Relaxed structures: Fm-3m LiBr(110) on P3221 SiO2(10-10)

5 cells of LiBr(110) on 4 of SiO2(10-10), with [001] along [0001]; the film is strained by +1.3% and −1.1% in the plane and +0.2% along its normal. The learned potential PET-MAD placed the film on the substrate, for up to three pairs of terminations. DFT then relaxed up to 6 Å on each side of the interface, with the rest of the substrate held and the rest of the film rigid, and the same atoms of each slab alone.

The interface (50 Br, 50 Li, 120 O and 60 Si atoms), relaxed in r2SCAN+rVV10:
280
Lattice="0 5.3827 0 -19.496 0 0 0 0 53.76" pbc="T T F"
O -18.512 3.945 7.233
O -13.638 3.945 7.233
O -8.764 3.945 7.233
O -3.89 3.945 7.233
O -16.743 0.761 7.471
O -11.87 0.761 7.471
O -6.995 0.761 7.471
O -2.122 0.761 7.471
Si -18.028 5.165 8.022
Si -13.154 5.165 8.022
Si -8.28 5.165 8.022
Si -3.406 5.165 8.022
Si -15.658 1.584 8.24
Si -10.784 1.584 8.24
Si -5.91 1.584 8.24
Si -1.036 1.584 8.24
O -19.09 1.032 8.329
O -14.216 1.032 8.329
O -9.342 1.032 8.329
O -4.468 1.032 8.329
O -15.938 2.802 9.184
O -11.064 2.802 9.184
O -6.19 2.802 9.184
O -1.316 2.802 9.184
O -17.526 4.863 9.587
O -12.652 4.863 9.587
O -7.778 4.863 9.587
O -2.904 4.863 9.587
Si -16.86 3.586 10.282
Si -11.986 3.586 10.282
Si -7.112 3.586 10.282
Si -2.238 3.586 10.282
O -17.87 2.469 10.857
O -12.996 2.469 10.857
O -8.122 2.469 10.857
O -3.248 2.469 10.857
O -15.924 4.16 11.468
O -11.05 4.16 11.468
O -6.176 4.16 11.468
O -1.302 4.16 11.468
O -14.964 1.18 11.991
O -10.09 1.18 11.991
O -5.216 1.18 11.991
O -0.342 1.18 11.991
Si -18.367 1.802 12.236
Si -13.493 1.802 12.236
Si -8.619 1.802 12.236
Si -3.745 1.802 12.236
Si -15.927 0 12.537
Si -11.053 0 12.537
Si -6.179 0 12.537
Si -1.305 0 12.537
O -17.404 0.604 12.763
O -12.53 0.604 12.763
O -7.656 0.604 12.763
O -2.782 0.604 12.763
O -18.389 2.984 13.331
O -13.515 2.984 13.331
O -8.641 2.984 13.331
O -3.767 2.984 13.331
O -15.384 4.779 13.929
O -10.51 4.779 13.929
O -5.636 4.779 13.929
O -0.762 4.779 13.929
Si -19.323 3.588 14.498
Si -14.449 3.588 14.498
Si -9.575 3.588 14.498
Si -4.701 3.588 14.498
O -15.384 2.398 15.066
O -10.51 2.398 15.066
O -5.636 2.398 15.066
O -0.762 2.398 15.066
O -18.389 4.193 15.664
O -13.515 4.193 15.664
O -8.641 4.193 15.664
O -3.767 4.193 15.664
O -17.404 1.19 16.232
O -12.53 1.19 16.232
O -7.656 1.19 16.232
O -2.782 1.19 16.232
Si -15.927 1.794 16.458
Si -11.053 1.794 16.458
Si -6.179 1.794 16.458
Si -1.305 1.794 16.458
Si -18.364 0 16.758
Si -13.49 0 16.758
Si -8.616 0 16.758
Si -3.742 0 16.758
O -14.967 0.604 16.984
O -10.093 0.604 16.984
O -5.219 0.604 16.984
O -0.345 0.604 16.984
O -15.952 2.984 17.552
O -11.078 2.984 17.552
O -6.204 2.984 17.552
O -1.33 2.984 17.552
O -17.821 4.779 18.15
O -12.947 4.779 18.15
O -8.073 4.779 18.15
O -3.199 4.779 18.15
Si -16.886 3.588 18.719
Si -12.012 3.588 18.719
Si -7.138 3.588 18.719
Si -2.264 3.588 18.719
O -17.821 2.398 19.287
O -12.947 2.398 19.287
O -8.073 2.398 19.287
O -3.199 2.398 19.287
O -15.952 4.193 19.885
O -11.078 4.193 19.885
O -6.204 4.193 19.885
O -1.33 4.193 19.885
O -14.967 1.19 20.453
O -10.093 1.19 20.453
O -5.219 1.19 20.453
O -0.345 1.19 20.453
Si -18.364 1.794 20.679
Si -13.49 1.794 20.679
Si -8.616 1.794 20.679
Si -3.742 1.794 20.679
Si -15.927 0 20.979
Si -11.053 0 20.979
Si -6.179 0 20.979
Si -1.305 0 20.979
O -17.404 0.604 21.205
O -12.53 0.604 21.205
O -7.656 0.604 21.205
O -2.782 0.604 21.205
O -18.389 2.984 21.773
O -13.515 2.984 21.773
O -8.641 2.984 21.773
O -3.767 2.984 21.773
O -15.392 4.759 22.368
O -10.527 4.766 22.375
O -5.634 4.781 22.376
O -0.755 4.799 22.371
Si -19.339 3.586 22.924
Si -9.599 3.565 22.919
Si -4.712 3.573 22.93
Si -14.422 3.613 22.973
O -10.494 2.309 23.419
O -5.662 2.371 23.448
O -0.825 2.409 23.434
O -15.312 2.476 23.71
O -18.4 4.144 24.104
O -3.794 4.12 24.135
O -8.712 4.152 24.133
O -13.455 4.312 24.063
O -7.659 1.119 24.572
O -2.81 1.128 24.601
O -17.294 1.051 24.695
O -12.464 1.247 24.794
Si -6.193 1.739 24.825
Si -1.35 1.787 24.823
Si -10.986 1.856 24.882
Si -15.898 1.784 25.057
Si -18.391 5.356 25.182
Si -8.611 5.361 25.191
Si -3.764 5.353 25.181
Si -13.412 0.016 25.262
O -0.37 0.605 25.293
O -5.251 0.557 25.375
O -10.029 0.695 25.53
O -14.858 0.653 25.581
O -10.854 3.183 25.815
O -6.278 2.914 25.936
O -1.452 2.995 25.903
O -16.139 2.898 26.225
O -12.846 4.646 26.578
O -18.062 4.662 26.61
O -8.012 4.75 26.578
O -3.278 4.759 26.618
Si -2.548 3.34 27.046
Si -17.471 3.22 27.132
Si -7.362 3.326 27.057
Si -11.804 3.544 27.121
O -18.429 2.022 27.317
O -3.471 2.191 27.506
O -8.303 2.175 27.554
Li -10.164 1.587 27.655
O -12.066 2.149 27.787
Li -18.617 0.533 28.256
Li -3.447 0.636 28.322
Li -7.72 0.718 28.506
Br -10.342 4.607 28.613
Br -6.091 4.085 28.819
Br -1.429 4.219 28.864
Li -13.149 1.63 29.234
Br -17.009 4.052 29.226
Br -13.606 4.287 29.551
Br -19.226 1.222 31.026
Br -3.713 1.172 30.961
Br -7.655 1.257 31.028
Br -11.466 1.49 31.24
Li -19.045 3.823 31.218
Li -11.755 4.177 31.219
Br -15.355 1.412 31.278
Li -3.552 3.825 31.308
Li -7.604 3.9 31.37
Li -15.213 4.058 31.403
Li -5.611 1.23 32.915
Li -1.597 1.217 32.862
Li -17.268 1.305 32.952
Li -9.612 1.335 33.025
Li -13.452 1.379 33.012
Br -5.585 3.929 32.957
Br -1.682 3.922 32.98
Br -9.49 4.032 33.039
Br -17.328 4.006 33.096
Br -13.385 4.059 33.243
Br -19.251 1.3 34.998
Br -15.352 1.3 34.998
Br -11.452 1.3 34.998
Br -7.553 1.3 34.998
Br -3.654 1.3 34.998
Li -19.251 3.991 34.998
Li -15.352 3.991 34.998
Li -11.452 3.991 34.998
Li -7.553 3.991 34.998
Li -3.654 3.991 34.998
Li -17.301 1.3 36.925
Li -13.402 1.3 36.925
Li -9.503 1.3 36.925
Li -5.604 1.3 36.925
Li -1.704 1.3 36.925
Br -17.301 3.991 36.925
Br -13.402 3.991 36.925
Br -9.503 3.991 36.925
Br -5.604 3.991 36.925
Br -1.704 3.991 36.925
Br -19.251 1.3 38.852
Br -15.352 1.3 38.852
Br -11.452 1.3 38.852
Br -7.553 1.3 38.852
Br -3.654 1.3 38.852
Li -19.251 3.991 38.852
Li -15.352 3.991 38.852
Li -11.452 3.991 38.852
Li -7.553 3.991 38.852
Li -3.654 3.991 38.852
Li -17.301 1.3 40.78
Li -13.402 1.3 40.78
Li -9.503 1.3 40.78
Li -5.604 1.3 40.78
Li -1.704 1.3 40.78
Br -17.301 3.991 40.78
Br -13.402 3.991 40.78
Br -9.503 3.991 40.78
Br -5.604 3.991 40.78
Br -1.704 3.991 40.78
Li -19.25 3.991 42.6
Li -15.351 3.991 42.6
Li -11.452 3.991 42.6
Li -7.553 3.991 42.6
Li -3.654 3.991 42.6
Br -19.252 1.293 42.686
Br -15.352 1.293 42.686
Br -11.453 1.293 42.686
Br -7.554 1.293 42.686
Br -3.655 1.293 42.686
Br -17.297 3.997 44.572
Br -13.398 3.997 44.572
Br -9.499 3.997 44.572
Br -5.6 3.997 44.572
Br -1.701 3.997 44.572
Li -17.289 1.308 44.81
Li -13.39 1.308 44.81
Li -9.491 1.308 44.81
Li -5.591 1.308 44.81
Li -1.692 1.308 44.81
Li -19.247 3.989 46.185
Li -15.348 3.989 46.185
Li -11.449 3.989 46.185
Li -7.55 3.989 46.185
Li -3.65 3.989 46.185
Br -19.242 1.293 46.569
Br -15.343 1.293 46.569
Br -11.444 1.293 46.569
Br -7.545 1.293 46.569
Br -3.645 1.293 46.569

The strained slab of Fm-3m LiBr(110) alone (50 Br and 50 Li atoms), relaxed in r2SCAN+rVV10:
100
Lattice="0 5.3827 0 -19.496 0 0 0 0 30.72" pbc="T T F"
Br -16.506 5.274 6.68
Br -12.607 5.274 6.68
Br -8.708 5.274 6.68
Br -4.809 5.274 6.68
Br -0.91 5.274 6.68
Li -16.509 2.583 7.064
Li -12.609 2.583 7.064
Li -8.71 2.583 7.064
Li -4.811 2.583 7.064
Li -0.912 2.583 7.064
Li -18.455 5.284 8.44
Li -14.556 5.284 8.44
Li -10.657 5.284 8.44
Li -6.757 5.284 8.44
Li -2.858 5.284 8.44
Br -18.457 2.59 8.676
Br -14.558 2.59 8.676
Br -10.659 2.59 8.676
Br -6.76 2.59 8.676
Br -2.861 2.59 8.676
Li -16.506 2.593 10.644
Li -12.607 2.593 10.644
Li -8.708 2.593 10.644
Li -4.809 2.593 10.644
Li -0.909 2.593 10.644
Br -16.507 5.28 10.563
Br -12.608 5.28 10.563
Br -8.709 5.28 10.563
Br -4.809 5.28 10.563
Br -0.91 5.28 10.563
Br -18.456 2.588 12.469
Br -14.557 2.588 12.469
Br -10.658 2.588 12.469
Br -6.758 2.588 12.469
Br -2.859 2.588 12.469
Li -18.456 5.279 12.469
Li -14.557 5.279 12.469
Li -10.658 5.279 12.469
Li -6.758 5.279 12.469
Li -2.859 5.279 12.469
Li -16.506 2.588 14.396
Li -12.607 2.588 14.396
Li -8.708 2.588 14.396
Li -4.809 2.588 14.396
Li -0.91 2.588 14.396
Br -16.506 5.279 14.396
Br -12.607 5.279 14.396
Br -8.708 5.279 14.396
Br -4.809 5.279 14.396
Br -0.91 5.279 14.396
Br -18.456 2.588 16.323
Br -14.557 2.588 16.323
Br -10.658 2.588 16.323
Br -6.758 2.588 16.323
Br -2.859 2.588 16.323
Li -18.456 5.279 16.323
Li -14.557 5.279 16.323
Li -10.658 5.279 16.323
Li -6.758 5.279 16.323
Li -2.859 5.279 16.323
Li -16.506 2.588 18.251
Li -12.607 2.588 18.251
Li -8.708 2.588 18.251
Li -4.809 2.588 18.251
Li -0.91 2.588 18.251
Br -16.506 5.279 18.251
Br -12.607 5.279 18.251
Br -8.708 5.279 18.251
Br -4.809 5.279 18.251
Br -0.91 5.279 18.251
Li -18.456 5.279 20.07
Li -14.556 5.279 20.07
Li -10.657 5.279 20.07
Li -6.758 5.279 20.07
Li -2.859 5.279 20.07
Br -18.457 2.581 20.157
Br -14.558 2.581 20.157
Br -10.658 2.581 20.157
Br -6.759 2.581 20.157
Br -2.86 2.581 20.157
Br -16.503 5.285 22.043
Br -12.604 5.285 22.043
Br -8.704 5.285 22.043
Br -4.805 5.285 22.043
Br -0.906 5.285 22.043
Li -16.494 2.596 22.281
Li -12.595 2.596 22.281
Li -8.696 2.596 22.281
Li -4.797 2.596 22.281
Li -0.897 2.596 22.281
Li -18.452 5.277 23.656
Li -14.553 5.277 23.656
Li -10.654 5.277 23.656
Li -6.755 5.277 23.656
Li -2.856 5.277 23.656
Br -18.447 2.581 24.04
Br -14.548 2.581 24.04
Br -10.649 2.581 24.04
Br -6.75 2.581 24.04
Br -2.851 2.581 24.04

The interface (50 Br, 50 Li, 120 O and 60 Si atoms), relaxed in r2SCAN+rVV10:
280
Lattice="0 5.3827 0 -19.496 0 0 0 0 53.76" pbc="T T F"
O -15.023 4.505 6.699
O -10.149 4.505 6.699
O -5.275 4.505 6.699
O -0.401 4.505 6.699
Si -14.653 3.753 7.95
Si -9.779 3.753 7.95
Si -4.905 3.753 7.95
Si -0.031 3.753 7.95
O -15.361 2.419 8.492
O -10.487 2.419 8.492
O -5.613 2.419 8.492
O -0.739 2.419 8.492
O -18.421 4.196 9.046
O -13.547 4.196 9.046
O -8.673 4.196 9.046
O -3.799 4.196 9.046
O -17.368 1.178 9.636
O -12.494 1.178 9.636
O -7.62 1.178 9.636
O -2.746 1.178 9.636
Si -15.901 1.794 9.882
Si -11.027 1.794 9.882
Si -6.153 1.794 9.882
Si -1.279 1.794 9.882
Si -18.336 5.38 10.158
Si -13.462 5.38 10.158
Si -8.588 5.38 10.158
Si -3.714 5.38 10.158
O -14.941 0.599 10.388
O -10.067 0.599 10.388
O -5.193 0.599 10.388
O -0.319 0.599 10.388
O -15.934 2.972 10.984
O -11.06 2.972 10.984
O -6.186 2.972 10.984
O -1.312 2.972 10.984
O -17.8 4.76 11.541
O -12.926 4.76 11.541
O -8.052 4.76 11.541
O -3.178 4.76 11.541
Si -16.877 3.579 12.144
Si -12.003 3.579 12.144
Si -7.129 3.579 12.144
Si -2.255 3.579 12.144
O -17.82 2.396 12.709
O -12.946 2.396 12.709
O -8.072 2.396 12.709
O -3.198 2.396 12.709
O -15.952 4.193 13.309
O -11.078 4.193 13.309
O -6.204 4.193 13.309
O -1.33 4.193 13.309
O -14.967 1.19 13.877
O -10.093 1.19 13.877
O -5.219 1.19 13.877
O -0.345 1.19 13.877
Si -18.364 1.794 14.103
Si -13.49 1.794 14.103
Si -8.616 1.794 14.103
Si -3.742 1.794 14.103
Si -15.927 0 14.403
Si -11.053 0 14.403
Si -6.179 0 14.403
Si -1.305 0 14.403
O -17.404 0.604 14.629
O -12.53 0.604 14.629
O -7.656 0.604 14.629
O -2.782 0.604 14.629
O -18.389 2.984 15.198
O -13.515 2.984 15.198
O -8.641 2.984 15.198
O -3.767 2.984 15.198
O -15.384 4.779 15.796
O -10.51 4.779 15.796
O -5.636 4.779 15.796
O -0.762 4.779 15.796
Si -19.323 3.588 16.364
Si -14.449 3.588 16.364
Si -9.575 3.588 16.364
Si -4.701 3.588 16.364
O -15.384 2.398 16.932
O -10.51 2.398 16.932
O -5.636 2.398 16.932
O -0.762 2.398 16.932
O -18.389 4.193 17.53
O -13.515 4.193 17.53
O -8.641 4.193 17.53
O -3.767 4.193 17.53
O -17.404 1.19 18.099
O -12.53 1.19 18.099
O -7.656 1.19 18.099
O -2.782 1.19 18.099
Si -15.927 1.794 18.324
Si -11.053 1.794 18.324
Si -6.179 1.794 18.324
Si -1.305 1.794 18.324
Si -18.364 0 18.625
Si -13.49 0 18.625
Si -8.616 0 18.625
Si -3.742 0 18.625
O -14.967 0.604 18.85
O -10.093 0.604 18.85
O -5.219 0.604 18.85
O -0.345 0.604 18.85
O -15.952 2.984 19.419
O -11.078 2.984 19.419
O -6.204 2.984 19.419
O -1.33 2.984 19.419
O -17.821 4.779 20.017
O -12.947 4.779 20.017
O -8.073 4.779 20.017
O -3.199 4.779 20.017
Si -16.886 3.588 20.585
Si -12.012 3.588 20.585
Si -7.138 3.588 20.585
Si -2.264 3.588 20.585
O -17.821 2.398 21.153
O -12.947 2.398 21.153
O -8.073 2.398 21.153
O -3.199 2.398 21.153
O -15.952 4.193 21.751
O -11.078 4.193 21.751
O -6.204 4.193 21.751
O -1.33 4.193 21.751
O -14.967 1.19 22.32
O -10.093 1.19 22.32
O -5.219 1.19 22.32
O -0.345 1.19 22.32
Si -18.364 1.794 22.545
Si -13.49 1.794 22.545
Si -8.616 1.794 22.545
Si -3.742 1.794 22.545
Si -15.915 0.002 22.846
Si -11.052 0.002 22.843
Si -6.174 0.006 22.831
Si -1.297 5.381 22.849
O -17.397 0.601 23.06
O -12.531 0.595 23.062
O -7.652 0.601 23.072
O -2.78 0.597 23.057
O -13.492 2.974 23.643
O -18.485 2.912 23.722
O -3.784 2.925 23.687
O -8.656 2.956 23.678
O -15.301 4.812 24.213
O -10.463 4.816 24.227
O -5.547 4.791 24.18
O -0.758 4.79 24.248
Si -4.812 3.497 24.779
Si -14.441 3.575 24.802
Si -9.595 3.596 24.83
Si -19.414 3.555 24.885
O -5.942 2.44 25.221
O -15.477 2.465 25.301
O -10.59 2.487 25.415
O -0.975 2.507 25.518
O -13.449 4.103 25.995
O -8.618 4.229 25.998
O -3.881 3.878 26.087
O -18.451 4.17 26.056
O -17.544 1.312 26.333
O -2.964 0.966 26.434
O -12.708 1.258 26.371
O -5.585 0.296 26.616
Si -6.314 1.747 26.643
O -7.909 1.372 26.659
Si -16.013 1.829 26.701
Si -13.649 0.065 26.848
Si -11.24 1.887 26.787
Si -18.447 0.14 26.93
O -15.19 0.412 26.862
Si -1.558 1.765 26.852
Si -4.064 5.277 26.866
Si -8.856 0.108 26.962
O -10.378 0.501 27.064
O -0.455 0.609 27.195
O -5.805 2.547 27.906
O -15.851 2.708 27.973
O -11.256 2.825 28.026
O -1.954 2.665 28.084
Li -3.869 2.671 28.19
Br -17.465 5.157 28.962
Br -4.157 5.078 29.116
Br -13.162 5.23 29.122
Li -6.952 2.853 29.211
Br -8.375 4.932 29.152
Li -12.326 2.742 29.404
Li -16.54 2.681 29.568
Li -1.232 2.79 29.745
Br -1.041 5.354 30.237
Br -14.593 2.6 31.499
Br -10.73 2.578 31.558
Br -18.38 2.613 31.657
Br -6.78 2.576 31.669
Li -14.591 5.303 31.74
Li -10.652 5.273 31.703
Br -2.959 2.613 31.796
Li -18.671 5.313 31.753
Li -6.724 5.3 31.902
Li -2.703 5.312 31.957
Li -12.643 2.589 33.429
Li -16.556 2.603 33.519
Li -8.788 2.588 33.467
Li -0.929 2.601 33.488
Br -16.476 5.294 33.514
Br -12.617 5.281 33.468
Br -8.754 5.278 33.498
Li -4.763 2.599 33.593
Br -4.856 5.289 33.598
Br -0.889 5.29 33.798
Br -18.46 2.595 35.52
Br -14.561 2.595 35.52
Br -10.662 2.595 35.52
Br -6.763 2.595 35.52
Br -2.864 2.595 35.52
Li -18.46 5.287 35.52
Li -14.561 5.287 35.52
Li -10.662 5.287 35.52
Li -6.763 5.287 35.52
Li -2.864 5.287 35.52
Li -16.511 2.595 37.447
Li -12.612 2.595 37.447
Li -8.712 2.595 37.447
Li -4.813 2.595 37.447
Li -0.914 2.595 37.447
Br -16.511 5.287 37.447
Br -12.612 5.287 37.447
Br -8.712 5.287 37.447
Br -4.813 5.287 37.447
Br -0.914 5.287 37.447
Br -18.46 2.595 39.375
Br -14.561 2.595 39.375
Br -10.662 2.595 39.375
Br -6.763 2.595 39.375
Br -2.864 2.595 39.375
Li -18.46 5.287 39.375
Li -14.561 5.287 39.375
Li -10.662 5.287 39.375
Li -6.763 5.287 39.375
Li -2.864 5.287 39.375
Li -16.511 2.595 41.302
Li -12.612 2.595 41.302
Li -8.712 2.595 41.302
Li -4.813 2.595 41.302
Li -0.914 2.595 41.302
Br -16.511 5.287 41.302
Br -12.612 5.287 41.302
Br -8.712 5.287 41.302
Br -4.813 5.287 41.302
Br -0.914 5.287 41.302
Li -18.46 5.287 43.122
Li -14.561 5.287 43.122
Li -10.662 5.287 43.122
Li -6.762 5.287 43.122
Li -2.863 5.287 43.122
Br -18.461 2.588 43.208
Br -14.562 2.588 43.208
Br -10.663 2.588 43.208
Br -6.764 2.588 43.208
Br -2.864 2.588 43.208
Br -16.507 5.293 45.095
Br -12.608 5.293 45.095
Br -8.709 5.293 45.095
Br -4.809 5.293 45.095
Br -0.91 5.293 45.095
Li -16.499 2.604 45.332
Li -12.6 2.604 45.332
Li -8.7 2.604 45.332
Li -4.801 2.604 45.332
Li -0.902 2.604 45.332
Li -18.457 5.284 46.707
Li -14.558 5.284 46.707
Li -10.659 5.284 46.707
Li -6.759 5.284 46.707
Li -2.86 5.284 46.707
Br -18.452 2.588 47.091
Br -14.553 2.588 47.091
Br -10.653 2.588 47.091
Br -6.754 2.588 47.091
Br -2.855 2.588 47.091
